Relaxed point defects in Li3NbS4 (I-43m)

Each is one defect in a periodic cell, named by the atoms that it adds and removes. Nearby atoms may have rearranged, and its site needn't be the most stable one. Unless it was free, the lattice is the bulk crystal's, which may come from another functional.

One S vacancy (Li24Nb8S31, charge +2), loosely relaxed in r2SCAN+rVV10:
63
Lattice="0 0 -10.2637 0 10.2637 0 10.2637 0 0" pbc="T T T"
S 9.136 9.138 -9.123
S 6.475 1.252 -9.05
S 9.016 3.753 -9.033
S 1.247 6.471 -9.049
S 3.74 9.02 -9.041
S 1.263 1.268 -8.858
Li 3.953 1.323 -8.924
Li 6.451 3.848 -8.936
S 3.871 3.872 -8.879
Li 1.322 3.951 -8.905
S 6.375 6.383 -8.913
Li 8.901 6.443 -8.925
Li 3.842 6.455 -8.939
Li 6.438 8.908 -8.931
Nb 8.744 1.458 -8.832
Nb 1.445 8.74 -8.832
Nb 3.694 3.678 -6.565
Nb 6.562 6.58 -6.601
S 9.027 1.241 -6.53
Li 8.918 3.813 -6.471
Li 3.807 8.91 -6.478
S 1.237 9.029 -6.529
Li 6.447 1.324 -6.437
Li 1.352 1.356 -6.419
Li 1.314 6.443 -6.435
S 8.877 6.374 -6.392
S 6.373 8.892 -6.395
Li 8.916 8.915 -6.445
S 3.857 1.349 -6.345
S 1.36 3.857 -6.336
S 6.298 3.943 -6.313
S 3.943 6.305 -6.314
S 6.314 6.319 -3.958
Li 4.019 1.323 -3.857
S 6.396 1.375 -3.894
Li 8.773 1.353 -3.867
S 3.927 3.927 -3.934
S 8.896 3.858 -3.891
Li 1.333 4.024 -3.852
S 1.381 6.4 -3.898
Li 8.963 6.494 -3.853
Li 1.351 8.775 -3.867
S 3.856 8.909 -3.892
Li 6.498 8.96 -3.849
S 9.133 9.133 -3.754
Nb 6.575 3.71 -3.683
Nb 3.718 6.589 -3.686
S 3.63 1.198 -1.383
Li 6.396 1.352 -1.384
S 1.193 3.651 -1.372
Li 3.764 3.77 -1.357
S 6.356 3.88 -1.376
Li 1.351 6.401 -1.388
S 3.879 6.364 -1.378
Nb 8.809 8.803 -1.448
Li 8.902 3.833 -1.344
Li 6.451 6.457 -1.334
S 9.041 6.515 -1.268
Li 3.829 8.909 -1.344
S 6.519 9.047 -1.267
S 9.143 1.192 -1.21
S 1.183 9.149 -1.209
Nb 1.375 1.393 -0.85

One S vacancy (Li24Nb8S31, charge -2), loosely relaxed in r2SCAN+rVV10:
63
Lattice="0 0 -10.2637 0 10.2637 0 10.2637 0 0" pbc="T T T"
Nb 9.122 1.435 -9.067
S 9.035 3.801 -9.055
S 3.793 9.034 -9.056
Nb 1.426 9.117 -9.073
S 9.098 9.101 -9.145
Li 4.099 1.287 -9.031
S 6.582 1.253 -9.014
Li 1.288 4.096 -9.011
S 1.246 6.578 -9.011
Li 6.516 3.695 -8.904
S 6.379 6.385 -8.909
Li 9.064 6.362 -8.898
Li 3.688 6.516 -8.905
Li 6.354 9.071 -8.907
S 3.885 3.887 -8.846
S 1.318 1.322 -8.729
Li 6.542 1.336 -6.56
Li 1.325 6.543 -6.559
Nb 6.561 6.579 -6.622
S 8.99 1.259 -6.513
Nb 3.672 3.659 -6.538
Li 8.931 3.703 -6.527
Li 3.697 8.928 -6.531
S 1.256 8.999 -6.513
Li 1.166 1.181 -6.378
S 8.867 6.359 -6.363
S 6.357 8.88 -6.366
Li 9.049 9.05 -6.408
S 3.872 1.357 -6.284
S 1.365 3.874 -6.277
S 6.304 3.954 -6.288
S 3.952 6.31 -6.287
Li 8.741 1.3 -4.088
Li 1.296 8.744 -4.091
S 6.366 1.376 -3.852
S 3.944 3.943 -3.915
S 8.888 3.854 -3.884
S 6.314 6.32 -3.938
S 1.381 6.371 -3.851
Li 8.95 6.519 -3.858
S 3.852 8.902 -3.883
Li 6.521 8.947 -3.855
Li 3.99 1.332 -3.751
Li 1.324 3.997 -3.75
S 9.084 9.085 -3.771
Nb 6.573 3.691 -3.657
Nb 3.699 6.587 -3.658
S 6.358 3.905 -1.358
S 3.906 6.364 -1.357
Nb 8.805 8.8 -1.421
S 3.635 1.22 -1.339
S 9.058 1.196 -1.313
S 1.219 3.645 -1.336
Li 3.685 3.686 -1.31
Li 9.004 3.818 -1.303
Li 6.454 6.457 -1.329
S 9.012 6.501 -1.291
Li 3.822 9.009 -1.301
S 6.505 9.013 -1.292
S 1.192 9.061 -1.317
Li 6.226 1.345 -1.17
Li 1.348 6.232 -1.171
Nb 1.21 1.221 -0.836

One S vacancy (Li24Nb8S31, charge +1, atomic moments summing to 0.8 μB), loosely relaxed in r2SCAN+rVV10:
63
Lattice="0 0 -10.2637 0 10.2637 0 10.2637 0 0" pbc="T T T"
S 6.466 1.266 -9.057
S 9.092 9.152 -9.137
S 9.01 3.751 -9.035
S 1.248 6.539 -9.015
Nb 1.493 8.91 -8.966
S 3.807 9.041 -9.042
Li 3.939 1.336 -8.923
Li 6.455 3.848 -8.926
S 3.867 3.879 -8.87
Li 1.306 4.046 -8.942
S 6.379 6.38 -8.91
Li 8.976 6.443 -8.907
Li 3.774 6.471 -8.93
Li 6.443 8.913 -8.933
S 1.243 1.263 -8.829
Nb 8.74 1.448 -8.824
Nb 3.669 3.685 -6.559
Nb 6.565 6.575 -6.602
S 9.003 1.245 -6.524
Li 8.914 3.815 -6.479
Li 1.311 6.514 -6.495
Li 3.745 8.913 -6.479
S 1.239 9.019 -6.533
Li 1.375 1.257 -6.409
Li 6.437 1.326 -6.445
S 8.878 6.361 -6.375
S 6.376 8.884 -6.389
Li 8.986 8.899 -6.441
S 3.881 1.354 -6.344
S 1.352 3.83 -6.315
S 6.303 3.94 -6.31
S 3.946 6.297 -6.303
S 6.315 6.311 -3.954
Li 1.322 8.757 -3.998
Li 4.019 1.335 -3.853
Li 8.772 1.342 -3.884
S 6.396 1.375 -3.895
S 3.933 3.923 -3.929
S 8.902 3.851 -3.89
S 1.377 6.379 -3.871
S 3.854 8.896 -3.894
Li 6.505 8.956 -3.854
Li 1.332 4.003 -3.806
Li 8.971 6.504 -3.849
Nb 6.582 3.714 -3.68
Nb 3.7 6.58 -3.674
S 9.11 9.127 -3.75
S 3.647 1.202 -1.389
Li 6.376 1.343 -1.386
S 6.364 3.875 -1.374
S 3.901 6.361 -1.369
Nb 8.798 8.793 -1.432
S 1.214 3.653 -1.343
Li 3.74 3.759 -1.342
Li 8.948 3.823 -1.339
Li 1.365 6.334 -1.267
Li 6.449 6.456 -1.334
S 9.027 6.508 -1.267
Li 3.817 8.916 -1.346
S 6.504 9.041 -1.281
S 1.184 9.101 -1.251
S 9.144 1.191 -1.219
Nb 1.374 1.346 -0.855

One Nb vacancy (Li24Nb7S32, charge -5), loosely relaxed in r2SCAN+rVV10:
63
Lattice="0 0 -10.2637 0 10.2637 0 10.2637 0 0" pbc="T T T"
S 1.124 1.124 -9.143
S 6.482 1.193 -9.069
S 3.873 3.87 -9.131
S 1.2 6.475 -9.07
S 9.057 9.052 -9.104
S 8.982 3.736 -9.049
S 3.734 8.981 -9.047
Li 6.189 3.769 -8.901
Li 3.779 6.188 -8.902
S 6.401 6.393 -8.895
Li 8.949 6.428 -8.853
Nb 8.8 1.459 -8.807
Nb 1.453 8.792 -8.805
Li 6.426 8.943 -8.843
Li 3.775 1.571 -8.691
Li 1.578 3.802 -8.691
Nb 6.518 6.491 -6.579
S 8.978 1.221 -6.526
Li 6.185 1.355 -6.495
Li 1.576 1.583 -6.473
Li 1.385 6.193 -6.487
Li 8.913 8.925 -6.488
S 1.221 8.981 -6.527
S 3.869 1.135 -6.392
S 1.131 3.878 -6.395
S 8.888 6.463 -6.351
Li 3.924 9.049 -6.354
Li 9.048 3.922 -6.344
S 6.456 4.004 -6.261
S 4.007 6.459 -6.261
S 6.457 8.879 -6.348
Li 3.773 1.357 -4.074
Li 1.34 3.783 -4.075
S 6.392 1.371 -3.866
S 1.385 6.403 -3.871
S 6.36 6.361 -3.907
S 1.194 1.201 -3.79
Li 8.941 1.427 -3.838
S 8.868 3.919 -3.81
S 4.008 4.002 -3.811
Li 8.942 6.417 -3.843
Nb 3.705 6.531 -3.77
Li 1.412 8.947 -3.838
S 3.919 8.899 -3.801
Li 6.431 8.934 -3.844
S 9.023 9.02 -3.76
Nb 6.478 3.69 -3.739
Nb 1.451 1.461 -1.476
Nb 8.825 8.811 -1.455
Li 8.923 3.778 -1.354
S 6.46 3.913 -1.371
S 3.925 6.459 -1.388
S 3.73 1.218 -1.283
Li 6.425 1.409 -1.317
S 1.222 3.741 -1.288
Li 1.426 6.429 -1.324
Li 6.429 6.427 -1.332
Li 3.786 8.918 -1.338
S 9.055 1.161 -1.214
Li 3.919 3.913 -1.217
S 9.026 6.508 -1.248
S 6.521 9.02 -1.244
S 1.161 9.053 -1.215

One Nb vacancy (Li24Nb7S32, charge -4, atomic moments summing to 0.6 μB), relaxed in r2SCAN+rVV10:
63
Lattice="0 0 -10.2637 0 10.2637 0 10.2637 0 0" pbc="T T T"
S 1.133 1.133 -9.133
S 6.494 1.2 -9.062
S 1.206 6.487 -9.064
S 9.064 9.059 -9.096
S 8.987 3.74 -9.043
S 3.855 3.853 -9.039
S 3.739 8.983 -9.042
Li 6.225 3.768 -8.889
Li 3.777 6.225 -8.899
S 6.397 6.386 -8.895
Li 8.948 6.442 -8.864
Li 3.776 1.49 -8.768
Nb 8.804 1.458 -8.806
Li 1.49 3.79 -8.778
Nb 1.451 8.795 -8.805
Li 6.438 8.942 -8.849
Nb 6.522 6.483 -6.578
S 8.983 1.227 -6.523
Li 6.221 1.354 -6.493
Li 1.497 1.499 -6.483
Li 1.385 6.228 -6.49
Li 8.914 8.929 -6.488
S 1.226 8.988 -6.524
S 3.855 1.218 -6.41
S 1.218 3.861 -6.416
Li 9.038 3.901 -6.368
S 8.899 6.454 -6.355
S 6.447 8.884 -6.351
Li 3.902 9.041 -6.378
S 6.456 4.007 -6.267
S 4.003 6.457 -6.261
Li 3.772 1.376 -4.044
Li 1.347 3.782 -4.044
S 6.386 1.372 -3.869
S 1.387 6.399 -3.878
S 6.357 6.358 -3.906
S 1.201 1.208 -3.781
Li 8.939 1.421 -3.826
S 8.876 3.917 -3.82
S 4.009 3.998 -3.813
Li 8.946 6.423 -3.834
Nb 3.705 6.538 -3.777
Li 1.399 8.946 -3.824
S 3.914 8.913 -3.808
Li 6.443 8.936 -3.839
S 9.028 9.025 -3.764
Nb 6.467 3.687 -3.734
Nb 1.45 1.462 -1.472
Nb 8.827 8.812 -1.455
Li 8.928 3.778 -1.352
S 6.451 3.908 -1.353
S 3.921 6.447 -1.378
S 3.735 1.223 -1.277
Li 6.439 1.398 -1.317
S 1.227 3.746 -1.286
Li 1.418 6.442 -1.328
Li 6.436 6.436 -1.33
Li 3.785 8.919 -1.33
S 9.062 1.171 -1.208
Li 3.894 3.887 -1.229
S 9.03 6.502 -1.243
S 6.514 9.024 -1.24
S 1.17 9.06 -1.208

One interstitial S atom (Li24Nb8S33, charge -2), loosely relaxed in r2SCAN+rVV10:
65
Lattice="0 0 -10.2637 0 10.2637 0 10.2637 0 0" pbc="T T T"
S 1.167 1.193 -9.094
S 9.066 9.07 -9.082
S 6.546 1.284 -9.04
Li 6.464 3.794 -8.973
S 9.04 3.787 -9.021
S 3.889 3.919 -8.961
S 6.35 6.356 -8.969
S 1.217 6.495 -9.036
Li 3.775 6.473 -8.957
S 3.697 9.027 -9.042
Li 3.778 1.365 -8.764
Nb 8.849 1.49 -8.84
Li 1.356 3.804 -8.808
Li 8.898 6.474 -8.824
Nb 1.417 8.793 -8.832
Li 6.429 8.998 -8.741
Nb 6.328 6.176 -6.66
Nb 3.925 3.996 -6.628
S 9.054 1.239 -6.507
Li 6.701 1.51 -6.51
Li 9.14 8.858 -6.522
S 1.195 9.024 -6.492
Li 1.269 1.49 -6.444
Li 9.243 3.864 -6.41
S 1.419 3.975 -6.371
S 8.846 6.261 -6.378
Li 1.036 6.367 -6.436
Li 3.484 8.822 -6.426
S 5.438 9.931 -6.403
S 3.632 1.596 -6.34
S 6.37 3.774 -6.292
S 3.901 6.467 -6.309
S 6.894 8.48 -6.239
Li 3.773 1.326 -3.901
Li 1.334 3.798 -3.92
S 3.976 4.002 -3.888
S 6.265 6.237 -3.882
Li 8.908 6.477 -3.917
Li 8.892 1.353 -3.8
S 8.856 3.883 -3.83
S 1.391 6.386 -3.848
Li 1.343 8.922 -3.79
S 3.883 8.895 -3.768
Li 6.431 9.066 -3.806
S 1.205 1.233 -3.731
S 6.348 1.384 -3.747
S 9.036 9.049 -3.709
Nb 6.534 3.687 -3.562
Nb 3.711 6.588 -3.59
Nb 1.434 1.48 -1.437
Nb 8.808 8.793 -1.423
Li 6.46 1.334 -1.283
S 1.241 3.785 -1.251
Li 3.793 3.81 -1.303
Li 8.946 3.798 -1.325
S 6.382 3.893 -1.268
S 3.859 6.395 -1.283
Li 1.309 6.48 -1.334
Li 6.443 6.479 -1.319
S 9.002 6.488 -1.25
Li 3.772 8.94 -1.297
S 3.738 1.25 -1.227
S 9.079 1.205 -1.169
S 6.492 9.028 -1.193
S 1.15 9.081 -1.16

One interstitial S atom (Li24Nb8S33, charge -1, atomic moments summing to 0.8 μB), loosely relaxed in r2SCAN+rVV10:
65
Lattice="0 0 -10.2637 0 10.2637 0 10.2637 0 0" pbc="T T T"
S 1.166 1.199 -9.085
S 6.535 1.307 -9.055
S 3.7 9.017 -9.063
S 9.065 9.085 -9.072
Li 6.473 3.8 -8.965
S 9.031 3.796 -9.016
S 6.35 6.371 -8.958
S 1.219 6.499 -9.022
Nb 8.838 1.499 -8.852
Li 1.324 3.807 -8.865
S 3.872 3.909 -8.95
Li 3.764 6.476 -8.942
Li 8.919 6.49 -8.861
Li 3.772 1.343 -8.829
Nb 1.423 8.799 -8.837
Li 6.439 9.027 -8.784
Nb 6.452 6.222 -6.657
Nb 3.771 3.868 -6.632
S 9.032 1.258 -6.512
Li 6.68 1.524 -6.5
S 1.233 9.04 -6.494
Li 9.191 8.951 -6.529
S 5.472 9.877 -6.468
Li 1.232 1.477 -6.44
Li 9.162 3.837 -6.419
S 1.368 3.994 -6.368
S 8.877 6.278 -6.367
Li 1.085 6.44 -6.432
Li 3.507 8.758 -6.428
S 3.615 1.557 -6.338
S 6.313 3.803 -6.284
S 3.937 6.406 -6.296
S 6.967 8.524 -6.204
Li 1.317 3.808 -3.861
S 3.958 3.983 -3.903
S 6.273 6.243 -3.882
S 1.399 6.383 -3.855
Li 8.921 6.471 -3.865
Li 3.771 1.32 -3.836
S 6.341 1.376 -3.778
Li 8.892 1.35 -3.803
S 8.843 3.883 -3.842
Li 1.35 8.927 -3.79
S 3.894 8.891 -3.788
Li 6.459 9.03 -3.751
S 1.207 1.246 -3.735
S 9.051 9.045 -3.697
Nb 6.53 3.686 -3.551
Nb 3.713 6.581 -3.577
Nb 1.427 1.486 -1.432
Nb 8.811 8.788 -1.413
Li 6.459 1.324 -1.301
Li 3.783 3.8 -1.32
Li 8.95 3.796 -1.325
S 6.375 3.888 -1.261
S 3.861 6.385 -1.278
Li 1.302 6.485 -1.333
Li 6.451 6.482 -1.328
Li 3.781 8.943 -1.309
S 3.733 1.248 -1.223
S 9.078 1.204 -1.174
S 1.24 3.787 -1.244
S 9.005 6.485 -1.241
S 6.497 9.028 -1.187
S 1.15 9.09 -1.16

One interstitial Li atom (Li25Nb8S32, charge +1), loosely relaxed in r2SCAN+rVV10:
65
Lattice="0 0 -10.2637 0 10.2637 0 10.2637 0 0" pbc="T T T"
S 1.173 1.184 -9.086
S 9.084 9.071 -9.079
S 6.523 1.252 -9.042
Li 6.477 3.788 -8.956
S 9.023 3.777 -9.018
S 1.237 6.485 -9.022
Li 3.788 6.475 -8.956
S 3.739 9.01 -9.035
Li 3.818 1.299 -8.919
Li 1.315 3.788 -8.947
S 3.88 3.893 -8.915
S 6.383 6.363 -8.913
Li 8.944 6.474 -8.946
Li 6.445 8.958 -8.923
Nb 8.845 1.472 -8.838
Nb 1.414 8.791 -8.836
Li 6.591 1.561 -6.606
Nb 3.658 3.781 -6.626
Nb 6.614 6.494 -6.626
Li 3.669 8.703 -6.599
Li 1.353 1.305 -6.454
S 9.034 1.254 -6.514
Li 8.963 3.795 -6.468
Li 1.302 6.468 -6.471
S 1.23 9.007 -6.513
Li 8.918 8.96 -6.454
S 3.89 1.422 -6.381
S 1.365 3.894 -6.382
S 8.903 6.373 -6.383
S 6.379 8.847 -6.389
S 6.323 3.979 -6.32
S 3.946 6.284 -6.324
Li 5.133 -0.001 -5.132
S 6.383 1.412 -3.874
S 8.9 3.897 -3.882
S 3.949 3.982 -3.936
S 6.312 6.28 -3.948
S 1.369 6.363 -3.882
S 3.884 8.847 -3.877
S 1.223 1.254 -3.753
Li 8.918 1.308 -3.809
Li 1.3 3.794 -3.793
Li 8.965 6.469 -3.793
Li 1.347 8.953 -3.812
Li 3.663 1.558 -3.668
Li 6.598 8.705 -3.661
S 9.04 9.008 -3.747
Nb 6.607 3.756 -3.64
Nb 3.658 6.495 -3.635
Nb 1.412 1.474 -1.431
Nb 8.857 8.791 -1.423
Li 6.446 1.301 -1.339
Li 3.79 3.788 -1.311
Li 8.949 3.788 -1.318
S 6.385 3.896 -1.345
S 3.88 6.375 -1.348
Li 1.317 6.474 -1.321
Li 6.477 6.478 -1.308
Li 3.819 8.967 -1.339
S 9.087 1.195 -1.181
S 3.738 1.252 -1.229
S 1.242 3.777 -1.245
S 9.026 6.485 -1.243
S 6.53 9.011 -1.222
S 1.182 9.071 -1.184

One interstitial Nb atom (Li24Nb9S32, charge +5), loosely relaxed in r2SCAN+rVV10:
65
Lattice="0 0 -10.2637 0 10.2637 0 10.2637 0 0" pbc="T T T"
Nb 8.851 1.527 -9.21
S 1.12 1.132 -9.069
S 6.538 1.229 -9.057
Li 1.359 3.842 -8.968
Li 6.423 3.759 -9.044
S 9.016 3.782 -9.009
Li 3.773 6.428 -8.971
S 1.247 6.511 -9.027
S 3.829 9 -9.039
Li 6.386 9 -9.001
S 9.019 9.071 -9.006
Li 3.743 1.35 -8.897
S 3.886 3.894 -8.885
Li 8.979 6.346 -8.901
S 6.386 6.385 -8.916
Nb 1.558 8.795 -8.882
Li 6.05 1.562 -6.821
Nb 6.55 6.172 -6.665
Li 9.337 8.584 -6.712
Nb 3.584 3.75 -6.601
S 1.339 9.04 -6.556
S 8.997 1.195 -6.537
Li 1.375 6.503 -6.483
Li 3.773 9.049 -6.451
S 3.792 1.424 -6.354
S 1.308 3.917 -6.391
Li 9.016 3.867 -6.391
S 8.861 6.339 -6.369
Li 1.357 1.317 -6.345
S 6.378 3.863 -6.323
S 4.016 6.33 -6.27
S 6.402 8.855 -6.325
Nb 7.704 10.262 -5.123
S 4.001 3.931 -3.988
S 6.387 1.404 -3.928
S 8.851 3.923 -3.899
S 1.314 6.348 -3.868
S 6.369 6.392 -3.947
Li 9.023 6.386 -3.872
S 3.79 8.845 -3.909
Li 1.36 8.942 -3.917
Li 3.767 1.215 -3.811
Li 1.377 3.764 -3.782
S 1.334 1.223 -3.713
Nb 3.587 6.52 -3.661
S 9.005 9.042 -3.729
Li 9.344 1.698 -3.551
Nb 6.534 4.077 -3.601
Li 6.049 8.681 -3.453
Nb 1.543 1.47 -1.39
Li 8.968 3.922 -1.369
S 3.893 6.372 -1.378
Li 3.754 8.92 -1.367
S 9.017 1.191 -1.269
Li 6.372 1.258 -1.26
Li 3.764 3.835 -1.298
S 6.374 3.878 -1.349
Li 1.365 6.425 -1.298
S 9.022 6.482 -1.256
S 3.814 1.267 -1.217
S 1.238 3.756 -1.241
Li 6.429 6.496 -1.22
S 6.534 9.024 -1.208
S 1.125 9.126 -1.193
Nb 8.847 8.734 -1.059

One interstitial Nb atom (Li24Nb9S32, charge +4, atomic moments summing to 0.8 μB), loosely relaxed in r2SCAN+rVV10:
65
Lattice="0 0 -10.2637 0 10.2637 0 10.2637 0 0" pbc="T T T"
Nb 8.837 1.525 -9.193
S 1.125 1.142 -9.074
S 6.532 1.227 -9.057
Li 6.418 3.844 -9.128
Li 1.359 3.849 -8.967
S 9.02 3.785 -9.018
Li 3.831 6.436 -8.969
S 1.249 6.512 -9.032
Li 6.395 8.929 -8.995
S 3.824 9.017 -9.033
S 9.022 9.071 -9.021
Li 3.734 1.361 -8.896
S 3.883 3.893 -8.879
Li 8.915 6.347 -8.889
S 6.383 6.4 -8.862
Nb 1.556 8.797 -8.883
Li 6.03 1.515 -6.818
Li 9.323 8.573 -6.735
Nb 3.576 3.751 -6.591
S 1.326 9.03 -6.553
S 9.037 1.219 -6.531
Nb 6.567 6.143 -6.546
Li 1.369 6.494 -6.486
S 3.78 1.413 -6.354
S 1.305 3.908 -6.394
Li 9.005 3.859 -6.39
S 8.898 6.326 -6.372
Li 3.768 9.04 -6.445
Li 1.356 1.308 -6.342
S 6.382 3.81 -6.332
S 3.998 6.317 -6.277
S 6.4 8.904 -6.335
Nb 7.73 0.008 -5.112
S 3.987 3.946 -3.987
S 6.376 1.359 -3.913
S 8.892 3.944 -3.896
S 1.312 6.356 -3.869
S 6.37 6.441 -3.936
Li 9.016 6.404 -3.878
Li 1.361 8.949 -3.918
S 3.78 8.854 -3.911
Li 3.767 1.222 -3.816
Li 1.38 3.775 -3.781
S 1.327 1.23 -3.714
Nb 6.558 4.106 -3.726
Nb 3.583 6.517 -3.671
S 9.048 9.023 -3.733
Li 9.344 1.723 -3.527
Li 6.032 8.729 -3.456
Nb 1.54 1.465 -1.385
S 6.376 3.855 -1.407
Li 8.902 3.92 -1.377
S 3.886 6.371 -1.385
Li 3.744 8.909 -1.366
S 9.017 1.193 -1.251
Li 6.378 1.327 -1.263
Li 3.826 3.825 -1.302
Li 1.364 6.42 -1.301
S 3.811 1.247 -1.221
S 1.244 3.753 -1.237
S 9.031 6.477 -1.249
S 6.527 9.019 -1.207
S 1.132 9.117 -1.186
Li 6.427 6.397 -1.14
Nb 8.83 8.74 -1.083

S in place of one Li atom (Li23Nb8S33, charge +1), loosely relaxed in r2SCAN+rVV10:
64
Lattice="0 0 -10.2637 0 10.2637 0 10.2637 0 0" pbc="T T T"
Nb 8.835 1.525 -9.221
Nb 1.503 8.821 -9.215
S 9.089 9.089 -9.179
S 1.152 1.158 -9.119
S 9.044 3.809 -9.036
S 3.789 9.049 -9.029
S 6.562 1.247 -8.899
Li 3.829 1.391 -8.868
Li 1.393 3.82 -8.861
Li 6.452 3.824 -8.906
S 6.373 6.384 -8.888
S 1.242 6.549 -8.904
Li 3.822 6.458 -8.907
Li 8.909 6.49 -8.926
Li 6.478 8.924 -8.929
S 3.906 3.906 -8.849
S 9.107 1.132 -6.651
Nb 6.567 6.589 -6.571
S 1.123 9.104 -6.645
Nb 3.683 3.668 -6.532
Li 6.255 1.337 -6.367
S 3.83 1.364 -6.355
S 1.375 3.833 -6.351
Li 8.971 3.796 -6.428
Li 1.322 6.252 -6.364
S 8.887 6.372 -6.385
Li 8.847 8.849 -6.38
S 6.369 8.905 -6.384
Li 3.784 8.96 -6.432
S 0.848 0.849 -6.326
S 6.339 3.934 -6.315
S 3.934 6.348 -6.315
S 6.309 6.315 -3.965
Li 8.962 1.32 -3.939
S 6.384 1.361 -3.888
S 8.912 3.875 -3.904
S 3.967 3.966 -3.942
S 1.374 6.386 -3.893
S 3.875 8.928 -3.898
Li 1.315 8.958 -3.942
Li 3.749 1.359 -3.779
Li 1.347 3.752 -3.787
Li 8.932 6.476 -3.83
Li 6.482 8.924 -3.821
Nb 6.593 3.67 -3.706
Nb 3.687 6.613 -3.705
S 9.031 9.03 -3.741
S 1.245 1.245 -3.516
S 6.407 3.892 -1.388
Li 8.947 3.873 -1.389
S 3.893 6.413 -1.387
Nb 8.768 8.758 -1.406
Li 3.875 8.954 -1.376
S 9.078 1.216 -1.301
Li 6.419 1.359 -1.332
Nb 1.578 1.596 -1.266
Li 3.878 3.879 -1.313
Li 1.361 6.429 -1.35
Li 6.426 6.431 -1.313
S 9.016 6.471 -1.257
S 6.481 9.02 -1.254
S 1.211 9.077 -1.3
S 3.866 1.31 -1.173
S 1.31 3.881 -1.176

S in place of one Li atom (Li23Nb8S33, charge +3), loosely relaxed in r2SCAN+rVV10:
64
Lattice="0 0 -10.2637 0 10.2637 0 10.2637 0 0" pbc="T T T"
Li 3.927 1.247 -9.093
Li 1.245 3.924 -9.096
S 9.004 3.741 -9.012
Li 6.489 3.821 -9.025
Li 3.815 6.494 -9.02
S 3.732 9.007 -9.012
S 9.116 9.12 -9.023
S 6.453 1.245 -8.947
S 3.866 3.868 -8.936
S 6.382 6.388 -8.881
S 1.24 6.452 -8.946
Li 8.913 6.463 -8.93
Li 6.455 8.918 -8.931
S 1.25 1.255 -8.775
Nb 8.735 1.44 -8.764
Nb 1.429 8.735 -8.762
S 1.588 1.594 -6.703
Nb 4.077 4.07 -6.662
Nb 6.606 6.613 -6.584
S 9.026 1.283 -6.462
S 3.661 1.447 -6.452
Li 9.036 3.799 -6.465
S 1.275 9.026 -6.461
Li 3.787 9.032 -6.469
Li 6.611 1.138 -6.423
S 1.445 3.664 -6.448
S 6.396 3.864 -6.379
S 3.864 6.391 -6.378
S 8.879 6.357 -6.356
Li 1.126 6.618 -6.424
S 6.35 8.887 -6.356
Li 8.964 8.969 -6.412
S 6.306 1.375 -3.952
S 3.942 3.941 -4.012
S 1.377 6.303 -3.956
S 6.249 6.251 -4.022
S 1.22 1.221 -3.875
S 8.819 3.896 -3.885
S 3.892 8.822 -3.886
Li 3.817 1.228 -3.809
Li 8.852 1.347 -3.821
Li 1.221 3.815 -3.806
Li 1.343 8.85 -3.823
Li 8.962 6.469 -3.749
Li 6.466 8.962 -3.747
S 9.032 9.034 -3.72
Nb 6.517 3.687 -3.599
Nb 3.687 6.521 -3.599
Nb 1.402 1.405 -1.648
Li 6.342 1.281 -1.364
Li 3.733 3.735 -1.388
Li 1.281 6.346 -1.361
Nb 8.825 8.822 -1.418
S 3.706 1.219 -1.296
S 1.22 3.71 -1.297
S 6.34 3.848 -1.328
Li 8.941 3.812 -1.332
S 3.847 6.342 -1.328
Li 6.482 6.488 -1.283
Li 3.811 8.941 -1.33
S 9.038 6.52 -1.208
S 6.522 9.042 -1.207
S 9.171 1.194 -1.072
S 1.191 9.171 -1.073

S in place of one Li atom (Li23Nb8S33, charge -1), loosely relaxed in r2SCAN+rVV10:
64
Lattice="0 0 -10.2637 0 10.2637 0 10.2637 0 0" pbc="T T T"
S 1.127 1.034 -9.218
S 6.442 1.184 -9.089
Li 1.358 4.021 -9.096
S 9.062 9.022 -9.105
S 8.967 3.68 -9.049
Li 6.423 3.755 -8.959
S 1.235 6.499 -9.015
S 3.765 8.998 -9.023
Li 3.795 1.342 -8.88
S 3.907 3.908 -8.861
S 6.389 6.345 -8.911
Li 3.779 6.429 -8.898
Li 8.953 6.391 -8.944
Li 6.455 8.889 -8.937
Nb 8.75 1.352 -8.834
Nb 1.454 8.862 -8.78
S 1.353 2.766 -7.044
S 8.902 1.153 -6.553
Nb 6.57 6.527 -6.605
Li 1.31 6.664 -6.561
Li 6.46 1.289 -6.533
Nb 3.587 3.596 -6.522
Li 8.807 3.735 -6.503
Li 8.92 8.877 -6.5
Li 3.809 9.016 -6.464
S 1.254 9.08 -6.51
S 8.893 6.339 -6.388
S 6.38 8.841 -6.39
S 4.078 1.312 -6.329
S 6.304 3.933 -6.303
S 3.981 6.279 -6.298
S 1.349 4.395 -5.798
S 6.406 1.338 -3.891
S 3.984 3.915 -3.934
S 8.901 3.857 -3.887
S 6.344 6.291 -3.948
S 3.934 8.891 -3.876
S 1.232 1.231 -3.779
Li 3.788 1.313 -3.843
Li 8.952 1.301 -3.849
S 1.435 6.441 -3.832
Li 8.952 6.422 -3.81
Li 6.489 8.897 -3.829
Li 1.375 8.955 -3.818
S 9.039 8.974 -3.8
Nb 6.585 3.634 -3.704
Nb 3.745 6.58 -3.676
Li 1.309 3.72 -3.554
Nb 1.474 1.344 -1.489
Nb 8.832 8.797 -1.488
Li 6.477 1.306 -1.361
S 6.379 3.851 -1.381
S 3.926 6.347 -1.356
S 3.778 1.203 -1.259
Li 3.804 3.768 -1.261
Li 8.926 3.759 -1.332
Li 1.367 6.431 -1.296
Li 6.502 6.415 -1.346
S 9.051 6.471 -1.263
Li 3.821 8.891 -1.321
S 6.52 8.968 -1.275
S 9.06 1.117 -1.231
S 1.246 3.694 -1.206
S 1.201 9.028 -1.234
